Relaxed structures from a DFT study of CH3OH adsorbed on N/Ti-terminated TiN(100)

They can include metastable forms and reference structures, such as a clean host or a free molecule. Learned potentials proposed many of the starting structures, and made any amorphous part.

A slab (CH4N48OTi48), relaxed in rev-vdW-DF2 with the first 48 atoms held:
102
Lattice="10.7848 0 0 -4.148 9.9552 0 0 0 22.5" pbc="T T F"
N 0.01 0 6
Ti 2.084 0.415 6
N 4.158 0.83 6
Ti 6.232 1.244 6
N 8.306 1.659 6
Ti -0.405 2.074 6
N 1.669 2.489 6
Ti 3.743 2.904 6
N 5.817 3.318 6
Ti 7.891 3.733 6
N -0.82 4.148 6
Ti 1.254 4.563 6
N 3.328 4.978 6
Ti 5.402 5.392 6
N 7.476 5.807 6
Ti -1.234 6.222 6
N 0.84 6.637 6
Ti 2.914 7.052 6
N 4.988 7.466 6
Ti 7.062 7.881 6
N -1.649 8.296 6
Ti 0.425 8.711 6
N 2.499 9.126 6
Ti 4.573 9.54 6
Ti 0.01 0 8.115
N 2.084 0.415 8.115
Ti 4.158 0.83 8.115
N 6.232 1.244 8.115
Ti 8.306 1.659 8.115
N -0.405 2.074 8.115
Ti 1.669 2.489 8.115
N 3.743 2.904 8.115
Ti 5.817 3.318 8.115
N 7.891 3.733 8.115
Ti -0.82 4.148 8.115
N 1.254 4.563 8.115
Ti 3.328 4.978 8.115
N 5.402 5.392 8.115
Ti 7.476 5.807 8.115
N -1.234 6.222 8.115
Ti 0.84 6.637 8.115
N 2.914 7.052 8.115
Ti 4.988 7.466 8.115
N 7.062 7.881 8.115
Ti -1.649 8.296 8.115
N 0.425 8.711 8.115
Ti 2.499 9.126 8.115
N 4.573 9.54 8.115
N 0.009 0.001 10.241
Ti 2.08 0.413 10.221
N 4.158 0.83 10.243
Ti 6.232 1.261 10.223
N 8.305 1.66 10.243
Ti -0.408 2.071 10.22
N 1.672 2.49 10.246
Ti 3.76 2.91 10.234
N 5.817 3.318 10.243
Ti 7.874 3.726 10.232
N -0.823 4.147 10.243
Ti 1.257 4.565 10.22
N 3.329 4.976 10.242
Ti 5.403 5.375 10.228
N 7.476 5.808 10.241
Ti -1.231 6.224 10.22
N 0.839 6.636 10.241
Ti 2.911 7.046 10.218
N 4.987 7.464 10.242
Ti 7.062 7.886 10.22
N -1.649 8.296 10.241
Ti 0.423 8.708 10.221
N 2.499 9.128 10.242
Ti 4.575 9.546 10.219
Ti 0.01 0 12.236
Ti 4.159 0.823 12.232
Ti 8.309 1.654 12.236
Ti 1.663 2.487 12.237
Ti -0.82 4.149 12.234
Ti 3.321 4.986 12.232
Ti 7.479 5.814 12.23
Ti 0.838 6.638 12.236
Ti 4.986 7.471 12.231
Ti -1.65 8.297 12.235
Ti 2.499 9.123 12.232
Ti 5.832 3.316 12.304
N 2.084 0.414 12.388
N 6.235 1.23 12.366
N -0.403 2.074 12.39
N 3.733 2.901 12.407
N 7.9 3.736 12.396
N 1.252 4.564 12.388
N 5.401 5.404 12.38
N -1.235 6.223 12.389
N 2.913 7.052 12.389
N 7.061 7.881 12.39
N 0.424 8.711 12.388
N 4.572 9.539 12.388
H 4.663 3.252 14.614
O 5.641 3.255 14.565
H 5.812 5.273 15.13
H 7.269 4.24 15.298
C 6.18 4.277 15.424
H 5.923 4.067 16.473

A slab (CH4N48OTi48), relaxed in rev-vdW-DF2 with the first 48 atoms held:
102
Lattice="10.7848 0 0 -4.148 9.9552 0 0 0 22.5" pbc="T T F"
N 0.01 0 6
Ti 2.084 0.415 6
N 4.158 0.83 6
Ti 6.232 1.244 6
N 8.306 1.659 6
Ti -0.405 2.074 6
N 1.669 2.489 6
Ti 3.743 2.904 6
N 5.817 3.318 6
Ti 7.891 3.733 6
N -0.82 4.148 6
Ti 1.254 4.563 6
N 3.328 4.978 6
Ti 5.402 5.392 6
N 7.476 5.807 6
Ti -1.234 6.222 6
N 0.84 6.637 6
Ti 2.914 7.052 6
N 4.988 7.466 6
Ti 7.062 7.881 6
N -1.649 8.296 6
Ti 0.425 8.711 6
N 2.499 9.126 6
Ti 4.573 9.54 6
Ti 0.01 0 8.115
N 2.084 0.415 8.115
Ti 4.158 0.83 8.115
N 6.232 1.244 8.115
Ti 8.306 1.659 8.115
N -0.405 2.074 8.115
Ti 1.669 2.489 8.115
N 3.743 2.904 8.115
Ti 5.817 3.318 8.115
N 7.891 3.733 8.115
Ti -0.82 4.148 8.115
N 1.254 4.563 8.115
Ti 3.328 4.978 8.115
N 5.402 5.392 8.115
Ti 7.476 5.807 8.115
N -1.234 6.222 8.115
Ti 0.84 6.637 8.115
N 2.914 7.052 8.115
Ti 4.988 7.466 8.115
N 7.062 7.881 8.115
Ti -1.649 8.296 8.115
N 0.425 8.711 8.115
Ti 2.499 9.126 8.115
N 4.573 9.54 8.115
N 0.01 0 10.241
Ti 2.082 0.41 10.22
N 4.158 0.832 10.242
Ti 6.234 1.25 10.219
N 8.305 1.659 10.241
Ti -0.409 2.072 10.22
N 1.669 2.489 10.242
Ti 3.743 2.921 10.227
N 5.816 3.319 10.24
Ti 7.888 3.73 10.22
N -0.816 4.149 10.246
Ti 1.271 4.57 10.234
N 3.328 4.978 10.243
Ti 5.385 5.386 10.232
N 7.473 5.806 10.243
Ti -1.231 6.225 10.221
N 0.841 6.636 10.242
Ti 2.913 7.035 10.223
N 4.988 7.467 10.243
Ti 7.065 7.883 10.22
N -1.649 8.295 10.241
Ti 0.422 8.704 10.22
N 2.499 9.123 10.242
Ti 4.574 9.544 10.22
Ti 4.159 0.825 12.231
Ti 8.307 1.657 12.236
Ti 1.665 2.478 12.23
Ti 5.823 3.313 12.231
Ti -0.827 4.147 12.238
Ti 7.475 5.809 12.234
Ti 0.837 6.644 12.234
Ti 4.986 7.472 12.235
Ti -1.651 8.296 12.235
Ti 2.499 9.128 12.232
Ti -4.14 9.953 12.235
Ti 3.342 4.986 12.304
N 2.083 0.415 12.389
N 6.231 1.244 12.389
N -0.405 2.072 12.388
N 3.745 2.891 12.38
N 7.892 3.733 12.391
N 1.244 4.559 12.408
N 5.411 5.395 12.397
N -1.236 6.222 12.388
N 2.912 7.066 12.366
N 7.061 7.882 12.388
N 0.425 8.711 12.388
N 4.572 9.54 12.388
H 2.229 4.599 14.609
O 3.135 4.968 14.566
H 4.055 3.168 15.142
H 5.012 4.677 15.305
C 4.018 4.23 15.43
H 3.698 4.332 16.478
